Pd2CoNi3Sn8 (P1)

This crystal was modelled from PdNi2Sn4 (C2/m; itself a constructed crystal) by replacing 25% of the Ni by Co in an ordered pattern.

Method
The DFT code relaxed the cell in r2SCAN, with the DFT code's soft PAW datasets, plane waves to 500 eV, Gaussian smearing of 0.1 eV. A copy was also relaxed with the hybrid HSE06 and PBEsol.

Computing times, on virtual CPUs of a shared AMD EPYC server
Method | k-points | One run
r2SCAN | 6×6×5 | 4.3 min on 2 CPUs
PBEsol | 6×6×5 | 2.6 min on 2 CPUs
r2SCAN (second run) | 6×6×5 | 3.8 min on 6 CPUs
HSE06 | 6×6×5 | 2.7 min on 12 CPUs
One run is the wall time to compute the 14-atom cell from scratch, at fixed geometry with those k-points, plus any analysis of its bands, orbitals and charges, which differs between methods.

The properties listed below are for a state with no moment on Co or Ni. HSE06 tends to make a metal's bands too wide and its moments too large, so a GGA is often nearer to measurement. The density of states is a broadened average over interpolated bands, and can be 20% or more from the value at the Fermi level itself.

Structure
The crystal is triclinic (P1). Its primitive cell in extended XYZ format, in Å:
14
Lattice="6.2472 -2.0602 0.0198 -1.3214 4.1242 5.0678 -1.3234 -4.1228 5.0661" pbc="T T T"
Co 2.261 0.002 1.734
Ni 0.948 0.001 6.783
Ni 1.346 -2.04 8.447
Ni 2.654 -2.079 3.384
Pd 4.909 2.057 5.073
Pd -1.32 0.007 5.074
Sn 1.164 0.001 4.121
Sn -0.174 0.001 9.216
Sn 2.435 -2.088 6.026
Sn 3.748 -2.033 0.961
Sn 4.374 -0.007 3.365
Sn 4.391 -4.113 3.382
Sn -0.758 -2.077 6.754
Sn -0.759 2.08 6.756

Stability
At 0 K, PBEsol finds no imaginary vibration at the zone centre.

Properties
Formation energy (eV/atom): r2SCAN gives −0.219, HSE06 gives −0.284, PBEsol gives −0.339
Volume per atom (Å³): r2SCAN gives 18.66, HSE06 gives 18.48, PBEsol gives 18.36
Bulk modulus (GPa): PBEsol gives 115
Density of states within 0.4 eV of E_F (states/eV per atom): r2SCAN gives 0.45, HSE06 gives 0.35, PBEsol gives 0.47
Shear modulus (GPa): PBEsol gives 48
Debye temperature from elasticity (K): PBEsol gives 292

It has no band gap in r2SCAN, and the states at the Fermi level are mainly Sn p and Ni d. It has none in HSE06 either.